Relaxed surfaces of SiMgLi2O4 (I-4)

Miller indices refer to the conventional cell with roughly a = 4.5 Å, c = 8.3 Å. A slab's termination, or an adsorbate's site, needn't be the most stable one. Unless it was free, the lattice is the bulk crystal's, which may come from another functional.

A (101) slab (6 Li, 3 Mg, 12 O and 3 Si atoms), relaxed in r2SCAN with the first 8 atoms held:
24
Lattice="4.4035 0 0 -2.2017 4.7696 0 0 0 25.3569" pbc="T T F"
Li 0 1.72 11.066
O 3.139 0.298 11.736
Li 2.202 3.597 12.043
O 1.25 1.982 12.628
Si 2.202 0.704 13.019
O -0.937 4.189 13.423
Mg 0 2.581 13.996
O 3.153 1.117 14.291
Li 0.03 3.504 7.405
O 3.088 2.38 7.709
Li -0.234 0.96 8.339
O 1.215 4.029 8.684
Si 2.188 2.727 9.022
O 1.25 1.423 9.388
Mg -0.038 4.613 10.158
O -1.266 3.117 10.286
Li 2.193 4.455 15.077
O 0.986 3.052 15.581
Li 2.194 1.556 16.065
O -0.946 4.638 16.516
Si 0.049 3.378 16.929
O -0.788 2.02 17.22
Mg -0.028 0.408 17.866
O 0.924 3.829 18.193

A (110) slab (16 Li, 8 Mg, 32 O and 8 Si atoms), relaxed in r2SCAN:
64
Lattice="6.2274 0 0 0 8.462 0 0 0 26.7749" pbc="T T F"
O 2.499 3.988 7.129
Mg 1.383 5.723 7.222
Li 2.165 2.147 7.339
O 0.451 7.333 7.295
O 4.913 0.693 8.468
Si 0.094 8.35 8.517
O 1.387 0.957 8.589
Si 2.998 4.321 8.681
Li 3.188 0.075 8.839
O 4.398 5.141 8.767
Li 6.099 4.371 9.144
O 1.678 5.237 9.063
O 3.081 3.044 9.69
Li 4.696 1.977 10.013
O 0.05 7.535 9.984
Mg 1.51 2.038 10.213
Mg 4.686 6.428 10.211
Li 1.544 6.458 10.4
O 3.128 7.543 10.518
O 0.003 3.211 10.582
Si 3.119 0.033 11.846
Li 6.226 0.023 11.763
O 1.782 0.983 11.827
O 4.452 0.98 11.801
Li 3.12 4.261 11.839
O 4.907 5.197 11.769
Si 0.003 4.224 11.881
O 1.348 5.161 11.903
O 6.196 3.309 13.236
O 3.106 7.541 13.182
Li 1.542 2.139 13.408
Mg 4.662 2.129 13.351
Mg 1.566 6.36 13.423
Li 4.686 6.37 13.367
O 0.031 7.54 13.539
O 3.122 3.31 13.592
Li 3.107 0.03 14.936
O 4.88 0.93 14.872
Si 3.108 4.264 14.929
O 4.446 5.214 14.948
Si 6.224 8.455 14.894
O 1.32 0.966 15.006
Li 0.002 4.254 15.012
O 1.775 5.211 14.973
O 6.224 7.442 16.193
O 3.1 3.312 16.257
Li 4.683 2.227 16.375
Mg 1.541 2.197 16.564
Mg 4.718 6.269 16.562
O 6.177 3.304 16.791
Li 1.531 6.208 16.762
O 3.146 7.275 17.085
Li 0.129 0.14 17.631
O 4.55 1.006 17.712
Li 3.04 4.306 17.936
O 1.829 0.91 18.007
Si 3.23 0.09 18.094
O 4.841 5.188 18.186
Si 6.134 4.119 18.258
O 1.315 4.924 18.307
Li 4.062 6.378 19.436
O 5.776 3.102 19.48
Mg 4.844 1.492 19.553
O 3.728 8.219 19.646

A (101) slab (12 Li, 6 Mg, 24 O and 6 Si atoms), relaxed in r2SCAN with the first 18 atoms held:
48
Lattice="5.2532 0 0 -1.5621 7.9961 0 0 0 26.0386" pbc="T T F"
Li 3.408 3.277 11.066
Li 0 7.275 11.066
O 0.801 1.023 11.736
O 2.646 5.021 11.736
Li 4.189 0.491 12.043
Li 0.781 4.489 12.043
O 3.121 2.032 12.628
O -0.287 6.03 12.628
Si 1.562 1.704 13.019
Si 3.408 5.702 13.019
O 0.789 3.093 13.423
O 2.634 7.091 13.423
Mg 4.189 2.916 13.996
Mg 0.781 6.914 13.996
O 1.538 0.667 14.291
O 3.383 4.665 14.291
Li 4.97 0.131 14.972
Li 1.562 4.129 14.972
Li 1.458 6.285 7.364
O 4.397 4.325 7.871
O 1.13 7.952 7.928
Li 2.784 3.58 8.209
Li -0.654 7.682 8.325
O 4.982 0.984 8.847
O 1.548 5.061 8.77
Si 3.41 0.742 9.14
Si -0.049 4.823 9.144
O 2.65 2.162 9.52
O -0.736 6.242 9.647
Mg 0.77 2.062 10.01
Mg 2.621 6.064 10.051
O -0.048 3.784 10.446
O 1.783 7.766 10.506
O 4.191 1.911 15.74
O 0.828 5.887 15.712
Li 2.342 1.333 15.919
Li 4.181 5.439 15.86
O 1.269 2.934 16.506
O 3.096 6.92 16.708
Si -0.282 2.64 16.965
Si 1.517 6.582 17.018
O 4.197 4.056 17.348
O 0.683 7.908 17.429
Mg 2.353 3.88 17.707
Mg 0.414 0.102 17.821
O -0.224 1.785 18.332
O 1.511 5.493 18.277
Li -0.164 4.966 18.629

A (112) slab (20 Li, 10 Mg, 40 O and 10 Si atoms), relaxed in r2SCAN with the first 32 atoms held:
80
Lattice="8.1472 0 0 1.3728 8.0307 0 0 0 26.5642" pbc="T T F"
O 5.744 2.834 11.881
O 2.357 6.849 11.881
O 3.21 1.039 12.237
O 0.685 1.945 12.176
O 2.719 3.676 12.191
O 7.97 5.054 12.237
O 5.445 5.961 12.176
O 7.479 7.692 12.191
Li 7.964 0.217 12.748
Mg 5.081 1.221 12.748
Si 2.197 2.224 12.748
Li 7.461 3.228 12.748
Li 4.577 4.232 12.748
Mg 1.694 5.236 12.748
Si 6.957 6.24 12.748
Li 4.074 7.244 12.748
O 2.174 2.237 14.389
O 6.934 6.252 14.389
O 7.787 0.442 14.745
O 5.263 1.348 14.683
O 7.297 3.079 14.699
O 4.4 4.457 14.745
O 1.875 5.364 14.683
O 3.909 7.095 14.699
Mg 1.511 0.624 15.256
Si 6.774 1.627 15.256
Li 3.891 2.631 15.256
Li 1.007 3.635 15.256
Mg 6.271 4.639 15.256
Si 3.387 5.643 15.256
Li 8.651 6.647 15.256
Li 5.767 7.65 15.256
O 5.275 0.738 7.248
O 1.888 4.753 7.248
O 2.218 2.103 7.345
O 7.871 3.069 7.288
O 6.978 6.118 7.345
O 4.484 7.084 7.288
Li 1.933 0.346 7.769
Li 6.869 1.598 7.775
Mg 4.023 2.046 7.764
Si 1.24 3.329 7.761
Li 6.693 4.362 7.769
Li 3.482 5.614 7.775
Mg 8.783 6.062 7.764
Si 6 7.344 7.761
O 1.213 3.439 9.431
O 5.973 7.455 9.431
O 4.296 2.549 9.607
O 9.056 6.565 9.607
O 1.542 0.249 9.671
O 6.302 4.264 9.671
O 6.806 1.63 9.762
O 3.418 5.645 9.762
Mg 0.534 1.822 10.236
Si 5.791 2.815 10.241
Li 2.907 3.823 10.225
Mg 5.294 5.837 10.236
Si 2.403 6.83 10.241
Li 7.667 7.838 10.225
Li 3.415 0.767 10.281
Li 8.175 4.782 10.281
O 6.696 1.63 16.92
O 3.309 5.645 16.92
O 3.75 2.662 17.041
O 8.51 6.677 17.041
O 1.639 0.845 17.154
O 6.399 4.86 17.154
Li 5.588 3.101 17.421
Li 2.2 7.116 17.421
O 4.078 0.185 17.931
Si 3.022 1.422 17.879
O 8.838 4.201 17.931
Si 7.782 5.438 17.879
Mg 6.015 0.018 17.958
Mg 2.628 4.034 17.958
Li 0.611 2.283 18.201
Li 5.371 6.298 18.201
O 2.429 2.307 19.097
O 7.189 6.322 19.097

A (213) slab (14 Li, 7 Mg, 28 O and 7 Si atoms), relaxed in r2SCAN with the first 22 atoms held:
56
Lattice="5.2532 0 0 1.8456 9.6719 0 0 0 26.4891" pbc="T T F"
O 6.042 6.148 11.097
Si 1.562 4.714 11.289
O 3.383 7.937 11.256
Mg 4.189 6.218 11.692
O 6.054 9.587 12.004
Li 1.562 7.721 12.096
O 1.275 1.198 12.413
Li 4.189 9.225 12.5
O 4.197 2.491 12.712
Si 4.97 1.057 12.903
O 1.538 4.279 12.87
Mg 2.343 2.56 13.307
O 4.208 5.93 13.619
Li 4.97 4.064 13.711
O 6.529 7.213 14.027
Li 2.343 5.567 14.114
O 4.197 8.505 14.327
O 4.946 0.622 14.485
Si 4.97 7.071 14.518
Mg 2.343 8.575 14.922
O 2.363 2.272 15.233
Li 3.124 0.406 15.325
O 2.703 1.155 7.228
Li 5.004 9.125 7.458
O 5.059 2.359 7.625
Li 0.938 0.899 7.675
O 2.811 3.795 7.905
Si 3.492 2.305 8.044
Mg 1.019 3.513 8.436
O 2.727 7.136 8.773
Li 3.176 5.338 8.917
O 5.01 8.464 9.192
O 0.8 0.062 9.417
Li 6.252 7.065 9.462
O 3.39 1.913 9.663
Si 3.422 8.298 9.656
Mg 4.218 0.219 10.097
O 0.797 3.61 10.333
Li 1.615 1.636 10.546
O 3.115 4.857 10.79
Li 4.184 3.206 10.893
O 4.728 3.551 15.532
Li 0.556 1.884 15.75
O 2.382 4.784 16.092
O 4.92 6.579 16.072
Si 3.204 3.348 16.178
Mg 5.763 4.905 16.426
O 2.095 8.152 16.738
O 2.512 0.042 17.118
Li 3.203 6.559 17.165
Li 5.422 7.972 17.457
O 3.436 2.859 17.675
Si 3.059 8.937 17.859
Mg 3.743 1.074 18.237
O 0.231 0.38 18.504
O 3.802 7.715 18.59
